Relaxed structures: Fm-3m Au(111) on P63/m Ba4Ta2O9(0001)

8 cells of Au(111) on 2 of Ba4Ta2O9(0001), with [10-1] along [11-20]; the film is strained by +4.4% and +4.4% in the plane and −5.6% along its normal. The learned potential PET-MAD placed the film on the substrate, for up to three pairs of terminations. DFT then relaxed up to 6 Å on each side of the interface, with the rest of the substrate held and the rest of the film rigid, and the same atoms of each slab alone.

The interface (Au40Ba24O54Ta12), relaxed in r2SCAN+rVV10:
130
Lattice="6.0695 0 0 0 10.5126 0 0 0 50.4" pbc="T T F"
Ba 0.036 10.47 7.23
O 2.014 10.033 8.546
O 5.711 1.758 8.715
O 2.607 7.179 8.741
O 4.799 9.132 8.708
O 1.551 4.026 8.765
O 4.758 4.54 8.796
Ba 0.042 6.808 9.06
Ba 3.032 1.915 9.188
Ta 3.088 8.76 9.549
Ta 6.051 3.471 9.571
Ba 3.043 5.264 10.888
O 4.215 7.766 11.044
O 1.602 8.309 11.014
O 3.35 10.291 11.048
Ba 6.066 0.001 11.145
O 1.175 2.469 11.079
O 4.607 2.931 11.091
O 0.258 5 11.05
Ta 0 3.504 12.541
Ta 3.035 8.761 12.541
Ba 3.035 1.752 12.989
Ba 0 7.008 12.989
O 5.654 1.862 13.385
O 1.63 3.966 13.385
O 4.855 4.685 13.385
O 2.619 7.118 13.385
O 4.665 9.222 13.385
O 1.82 9.941 13.385
Ba 0 0 15.159
Ba 3.035 5.256 15.159
O 4.249 0.571 16.933
O 1.405 1.291 16.933
O 3.45 3.394 16.933
O 1.214 5.827 16.933
O 4.439 6.547 16.933
O 0.415 8.651 16.933
Ba 0 3.504 17.33
Ba 3.035 8.761 17.33
Ta 3.035 1.752 17.778
Ta 0 7.008 17.778
Ba 0 0 19.264
O 2.745 0.235 19.264
O 4.494 2.26 19.264
O 1.866 2.762 19.264
Ba 3.035 5.256 19.264
O 5.779 5.491 19.264
O 1.459 7.516 19.264
O 4.9 8.018 19.264
Ta 3.035 1.752 20.75
Ta 0 7.008 20.75
Ba 0 3.504 21.197
Ba 3.035 8.761 21.197
O 4.249 0.571 21.594
O 1.405 1.291 21.594
O 3.45 3.394 21.594
O 1.214 5.827 21.594
O 4.439 6.547 21.594
O 0.415 8.651 21.594
Ba 0 0 23.368
Ba 3.035 5.256 23.368
O 5.654 1.862 25.142
O 1.63 3.966 25.142
O 4.855 4.685 25.142
O 2.619 7.118 25.142
O 4.665 9.222 25.142
O 1.82 9.941 25.142
Ba 3.035 1.752 25.539
Ba 0 7.008 25.539
Ta 0.001 3.503 25.993
Ta 3.034 8.765 25.975
Ba 3.032 5.25 27.409
O 1.567 8.203 27.433
O 1.169 2.5 27.481
O 4.634 3.039 27.508
O 0.315 5.029 27.469
O 4.202 7.742 27.458
O 3.288 10.26 27.472
Ba 6.064 0.018 27.63
Ta 0.04 3.5 28.984
Ta 3.008 8.736 28.959
Ba 6.061 7.184 29.396
Ba 3.056 1.552 29.537
O 1.698 9.81 29.721
O 5.636 1.915 29.799
O 1.745 3.881 29.791
O 2.653 7.026 29.778
O 4.571 9.302 29.779
O 5.006 4.785 29.892
Ba 3.077 5.209 31.316
Au 1.479 9.571 34.049
Au 4.559 9.556 34.048
Au 6.049 1.578 34.052
Au 3.016 1.672 34.07
Au 6.047 6.828 34.075
Au 1.434 4.181 34.167
Au 4.617 4.167 34.174
Au 3.005 7.111 34.156
Au 3.02 5.18 36.308
Au 3.017 10.389 36.325
Au 6.05 10.4 36.34
Au 1.501 2.473 36.37
Au 4.529 2.468 36.374
Au 6.055 5.174 36.388
Au 1.463 7.808 36.359
Au 4.563 7.803 36.357
Au 1.498 0.789 38.581
Au 4.533 0.789 38.581
Au 3.016 3.417 38.581
Au 6.051 3.417 38.581
Au 1.498 6.045 38.581
Au 4.533 6.045 38.581
Au 3.016 8.673 38.581
Au 6.051 8.673 38.581
Au 3.017 1.664 40.818
Au 6.052 1.664 40.818
Au 1.5 4.292 40.818
Au 4.534 4.292 40.818
Au 3.017 6.92 40.818
Au 6.052 6.92 40.818
Au 1.5 9.548 40.818
Au 4.534 9.548 40.818
Au 1.502 2.542 43.093
Au 4.536 2.542 43.093
Au 3.019 5.171 43.093
Au 6.054 5.171 43.093
Au 1.502 7.799 43.093
Au 4.536 7.799 43.093
Au 3.019 10.427 43.093
Au 6.054 10.427 43.093

The strained slab of Fm-3m Au(111) alone (Au40), relaxed in r2SCAN+rVV10:
40
Lattice="6.0695 0 0 0 10.5126 0 0 0 22.4" pbc="T T F"
Au 3.016 1.627 6.726
Au 6.051 1.627 6.726
Au 1.499 4.255 6.726
Au 4.534 4.255 6.726
Au 3.016 6.883 6.726
Au 6.051 6.883 6.726
Au 1.499 9.511 6.726
Au 4.534 9.511 6.726
Au 1.499 2.506 8.97
Au 4.534 2.506 8.97
Au 3.016 5.135 8.97
Au 6.051 5.135 8.97
Au 1.499 7.763 8.97
Au 4.534 7.763 8.97
Au 3.016 10.391 8.97
Au 6.051 10.391 8.97
Au 1.499 0.768 11.197
Au 4.534 0.768 11.197
Au 3.017 3.396 11.197
Au 6.051 3.396 11.197
Au 1.499 6.024 11.197
Au 4.534 6.024 11.197
Au 3.017 8.653 11.197
Au 6.051 8.653 11.197
Au 3.018 1.643 13.434
Au 6.052 1.643 13.434
Au 1.5 4.271 13.434
Au 4.535 4.271 13.434
Au 3.018 6.899 13.434
Au 6.052 6.899 13.434
Au 1.5 9.528 13.434
Au 4.535 9.528 13.434
Au 1.502 2.522 15.71
Au 4.537 2.522 15.71
Au 3.02 5.15 15.71
Au 6.054 5.15 15.71
Au 1.502 7.778 15.71
Au 4.537 7.778 15.71
Au 3.02 10.406 15.71
Au 6.054 10.406 15.71
